Relaxed structures: R-3 Y6WO12(01-12) on Pmn21 Cu2ZnSiS4(110)

1 cell of Y6WO12(01-12) on 1 of Cu2ZnSiS4(110), with [01-1-1] along [001]; the film is strained by −0.5% and −5.0% in the plane and +2.4% along its normal. The learned potential PET-MAD placed the film on the substrate, for up to three pairs of terminations. DFT then relaxed up to 6 Å on each side of the interface, with the rest of the substrate held and the rest of the film rigid, and the same atoms of each slab alone.

The interface (16 Cu, 60 O, 32 S, 8 Si, 5 W, 30 Y and 8 Zn atoms), relaxed in r2SCAN+rVV10:
159
Lattice="6.0986 0 0 0 9.6847 0 0 0 53.76" pbc="T T F"
S 3.768 2.814 6.635
S 0.771 5.22 7.144
Zn 5.893 3.181 7.315
Cu 2.88 4.635 7.564
S 3.729 9.221 7.723
S 0.944 1.41 8.134
Si 3.114 1.481 8.182
Cu 5.805 9.257 8.394
S 4.022 5.851 9.032
Si 0.067 5.767 9.08
S 0.847 7.716 9.482
Cu 3.129 7.932 9.466
S 3.796 2.167 10.139
Cu 6.082 2.218 10.066
S 0.742 4.353 10.554
Zn 3.09 4.367 10.571
Zn 0.041 8.439 11.556
S 3.818 8.405 11.569
Cu 3.031 0.831 11.853
S 0.771 0.943 11.893
Cu 6.08 5.018 12.601
S 3.82 5.072 12.707
S 0.954 7.02 13.108
Si 3.094 7.062 13.06
Si 0.045 1.554 13.82
S 4.003 1.596 13.772
S 0.771 3.543 14.173
Cu 3.031 3.598 14.278
S 3.82 7.673 14.986
Cu 6.08 7.785 15.026
S 0.752 0.226 15.334
Zn 3.087 0.194 15.371
Zn 0.037 4.214 16.309
S 3.802 4.182 16.346
Cu 3.031 6.308 16.654
S 0.771 6.42 16.694
Cu 6.08 0.81 17.402
S 3.82 0.864 17.508
S 0.954 2.812 17.908
Si 3.094 2.854 17.86
Si 0.045 7.031 18.62
S 4.003 7.073 18.573
S 0.771 9.02 18.973
Cu 3.031 9.075 19.079
S 3.811 3.438 19.813
Cu 6.075 3.575 19.83
Zn 3.085 5.634 20.125
S 0.758 5.704 20.136
Zn 0.062 0.036 21.117
S 3.817 0.095 21.062
S 0.735 2.248 21.541
Cu 3.022 2.207 21.645
Cu 0.043 6.305 22.226
S 3.871 6.324 22.21
Si 3.191 8.325 22.473
S 1.051 8.304 22.717
Si 0.002 2.97 23.442
S 3.938 2.937 23.645
S 0.725 4.872 23.869
Cu 3.058 5.008 23.905
S 4.075 9.005 24.277
Cu 0.175 9.199 24.567
S 0.808 1.671 24.933
Zn 3.138 1.294 25.134
O 2.991 6.038 25.604
Y 2.567 7.974 26.261
O 0.322 8.397 26.471
Y 1.756 4.874 26.824
O 2.743 0.438 26.885
O 5.736 5.694 27.035
Y 0.744 1.088 27.67
O 4.074 7.836 27.891
O 4.829 1.893 28.027
O 0.977 3.241 28.007
W 5.894 7.328 27.963
O 1.653 6.866 28.125
Y 5.058 3.971 28.422
O 3.05 4.597 28.707
Y 3.841 0.242 28.933
O 0.02 8.962 29.045
O 1.966 1.257 29.528
O 5.433 6.294 29.56
Y 3.153 6.543 29.865
Y 1.802 3.328 30.132
O 2.918 8.595 30.498
O 5.587 3.606 30.587
O 4.846 0.913 31.038
O 1.857 5.263 31.131
Y 1.056 9.644 31.078
Y 6.006 5.902 31.8
O 3.225 2.977 31.954
O 3.956 6.583 32.042
W 5.053 2.49 32.111
O 0.051 8.081 32.182
O 0.784 2.009 32.266
Y 4.099 8.764 32.425
Y 2.943 5.025 33.143
O 2.168 9.39 33.068
O 5.25 4.082 33.194
O 4.548 1.429 33.654
O 1.087 6.094 33.723
Y 2.251 1.67 34.04
Y 0.834 8.152 34.353
O 2.002 3.728 34.67
O 4.636 8.396 34.734
Y 0.146 4.795 35.248
O 3.942 5.736 35.201
O 0.92 0.433 35.324
Y 5.088 1.06 35.966
O 2.307 7.819 36.121
O 3.037 1.74 36.209
O 5.231 3.238 36.349
W 4.134 7.333 36.278
O 5.964 6.851 36.433
Y 3.181 3.922 36.592
O 1.25 4.548 37.235
Y 2.025 0.183 37.31
O 4.332 8.924 37.36
O 3.629 6.272 37.82
O 0.169 1.252 37.889
Y 1.333 6.512 38.206
Y 6.014 3.31 38.519
O 1.083 8.57 38.837
O 3.717 3.554 38.901
O 3.024 0.893 39.368
Y 5.326 9.637 39.415
O 0.001 5.275 39.491
Y 4.169 5.902 40.133
O 1.388 2.977 40.287
W 3.215 2.49 40.444
O 2.119 6.583 40.375
O 4.312 8.081 40.515
O 5.046 2.009 40.599
Y 2.262 8.764 40.758
O 0.313 9.405 41.426
O 3.435 4.049 41.511
Y 1.127 5.023 41.476
O 2.653 1.379 41.968
O 5.35 6.055 42.056
Y 0.347 1.659 42.425
Y 5.111 8.105 42.673
O 0.254 3.724 43.026
O 2.839 8.373 42.995
O 2.218 5.719 43.484
Y 4.483 4.742 43.687
O 5.183 0.38 43.816
Y 3.167 1.024 44.124
O 0.525 7.746 44.434
O 3.458 3.084 44.529
W 2.419 7.315 44.61
O 1.169 1.766 44.669
O 4.238 6.884 44.715
Y 1.435 3.961 44.872
O 2.517 8.982 45.523
O 5.643 4.641 45.612
Y 0.339 9.68 45.609
O 1.919 6.207 46.038
Y 5.8 6.649 46.327
O 5.638 8.56 47.141

The strained slab of R-3 Y6WO12(01-12) alone (60 O, 5 W and 30 Y atoms), relaxed in r2SCAN+rVV10:
95
Lattice="6.0986 0 0 0 9.6847 0 0 0 35.84" pbc="T T F"
O 2.637 6.135 7.064
Y 2.486 8.052 7.858
O 0.259 8.47 8.144
O 2.642 0.364 8.608
Y 1.848 5.001 8.578
O 5.765 5.711 8.667
Y 0.749 1.052 9.329
O 1.012 3.234 9.534
O 4.05 7.798 9.48
W 5.87 7.375 9.585
O 4.83 1.919 9.701
O 1.663 6.941 9.757
Y 5.114 3.983 10.077
O 3.096 4.623 10.386
Y 3.796 0.256 10.521
O 6.072 8.968 10.713
O 1.928 1.278 11.178
O 5.442 6.316 11.204
Y 3.17 6.579 11.524
Y 1.832 3.342 11.774
O 2.923 8.627 12.14
O 5.625 3.624 12.23
O 4.845 0.943 12.69
Y 1.054 9.664 12.729
O 1.87 5.28 12.772
Y 6.017 5.921 13.443
O 3.236 2.996 13.597
O 3.966 6.602 13.685
W 5.063 2.51 13.755
O 0.061 8.1 13.825
O 0.795 2.028 13.909
Y 4.11 8.783 14.068
O 2.179 9.409 14.711
O 5.261 4.101 14.836
Y 2.954 5.045 14.786
O 4.559 1.449 15.297
O 1.098 6.114 15.366
Y 2.262 1.689 15.683
Y 0.845 8.171 15.996
O 2.012 3.747 16.313
O 4.646 8.415 16.377
O 3.953 5.755 16.844
Y 0.157 4.814 16.892
O 0.93 0.452 16.967
Y 5.098 1.079 17.609
O 2.317 7.839 17.764
O 3.048 1.76 17.852
W 4.144 7.352 17.921
O 5.241 3.257 17.992
O 5.975 6.87 18.076
Y 3.191 3.941 18.235
O 1.26 4.567 18.878
Y 2.035 0.202 18.953
O 4.342 8.943 19.003
O 0.179 1.271 19.532
O 3.64 6.291 19.463
Y 1.343 6.532 19.849
Y 6.025 3.329 20.162
O 3.728 3.573 20.544
O 1.093 8.589 20.48
O 3.034 0.913 21.011
O 0.011 5.294 21.134
Y 5.337 9.656 21.058
Y 4.179 5.921 21.776
O 1.398 2.996 21.93
O 2.129 6.602 22.018
W 3.226 2.51 22.087
O 5.056 2.028 22.242
O 4.323 8.1 22.158
Y 2.272 8.783 22.401
Y 1.137 5.043 23.119
O 0.323 9.425 23.069
O 3.445 4.069 23.154
O 2.664 1.399 23.611
O 5.361 6.074 23.7
Y 0.357 1.679 24.068
Y 5.121 8.124 24.316
O 2.849 8.393 24.637
O 0.265 3.743 24.669
O 2.228 5.739 25.127
Y 4.493 4.761 25.33
O 5.193 0.4 25.459
Y 3.178 1.043 25.767
O 0.535 7.765 26.077
O 3.468 3.103 26.172
O 1.179 1.785 26.312
W 2.429 7.334 26.253
O 4.248 6.903 26.358
Y 1.445 3.98 26.515
O 2.528 9.002 27.166
Y 0.349 0.015 27.253
O 5.654 4.661 27.255
O 1.93 6.226 27.681
Y 5.811 6.668 27.97
O 5.649 8.58 28.784

The strained slab of R-3 Y6WO12(01-12) alone (60 O, 5 W and 30 Y atoms), relaxed in r2SCAN+rVV10:
95
Lattice="6.0986 0 0 0 9.6847 0 0 0 34.56" pbc="T T F"
Y 5.03 6.548 6.823
O 0.785 7.25 6.95
O 5.198 4.569 7.344
O 2.568 9.678 7.686
O 3 2.781 7.976
Y 0.855 3.621 8.224
O 4.108 6.96 8.685
Y 1.947 7.59 8.691
W 2.936 1.177 8.979
O 1.892 5.298 9.074
O 4.766 0.758 9.156
Y 3.87 4.45 9.332
O 1.184 1.738 9.447
O 5.85 4.067 10.02
Y 4.858 8.465 10.232
O 2.701 9.277 10.24
O 0.679 7.353 10.507
O 3.502 2.501 10.619
Y 5.688 2.064 11.033
Y 1.042 5.312 11.303
O 3.342 5.149 11.636
O 5.935 9.676 11.668
O 3.996 7.745 12.193
Y 1.691 8.643 12.19
O 0.933 3.389 12.312
Y 2.856 2.688 12.924
O 5.637 5.612 13.079
O 4.906 2.007 13.167
W 3.809 6.099 13.236
O 2.712 0.509 13.307
O 1.979 6.581 13.391
Y 4.762 9.51 13.55
O 0.595 8.884 14.193
Y 5.919 3.564 14.268
O 3.611 4.508 14.318
O 1.676 2.495 14.847
O 4.314 7.16 14.778
Y 0.512 6.92 15.164
Y 1.929 0.438 15.478
O 0.762 4.862 15.795
O 4.226 0.193 15.859
O 4.919 2.853 16.326
Y 2.617 3.795 16.373
O 1.844 8.157 16.449
Y 3.774 7.53 17.091
O 0.457 0.77 17.245
O 5.824 6.849 17.334
W 4.728 1.257 17.403
O 3.631 5.351 17.473
O 2.897 1.739 17.557
Y 5.681 4.668 17.716
O 1.514 4.042 18.359
Y 0.739 8.406 18.434
O 4.53 9.35 18.485
O 5.232 2.318 18.945
O 2.595 7.337 19.014
Y 1.431 2.077 19.331
Y 2.848 5.28 19.644
O 1.68 0.019 19.961
O 5.145 5.036 20.025
O 5.838 7.696 20.492
Y 3.535 8.637 20.54
O 2.762 3.314 20.615
Y 4.693 2.688 21.257
O 1.375 5.612 21.412
O 0.644 2.007 21.5
O 4.55 0.509 21.64
W 5.646 6.099 21.569
O 3.816 6.581 21.724
Y 0.501 9.51 21.883
O 2.437 8.834 22.491
Y 1.647 3.56 22.591
O 5.434 4.501 22.636
O 0.058 7.103 23.147
O 3.521 2.53 23.153
Y 2.35 6.914 23.48
Y 3.781 0.461 23.771
O 6.006 0.025 24.174
O 2.639 4.86 24.156
O 0.6 2.909 24.55
Y 4.474 3.697 24.731
O 3.651 8.16 24.795
O 2.169 0.824 25.393
Y 5.65 7.717 25.428
O 4.668 1.624 25.633
W 0.404 1.317 25.837
O 1.561 6.89 25.811
Y 1.441 4.528 25.925
O 5.486 5.393 25.882
Y 2.566 8.589 26.597
O 0.375 9.397 26.837
O 3.269 4.133 26.925
O 0.62 2.606 27.099
O 4.21 7.438 27.487
Y 4.569 5.421 27.736
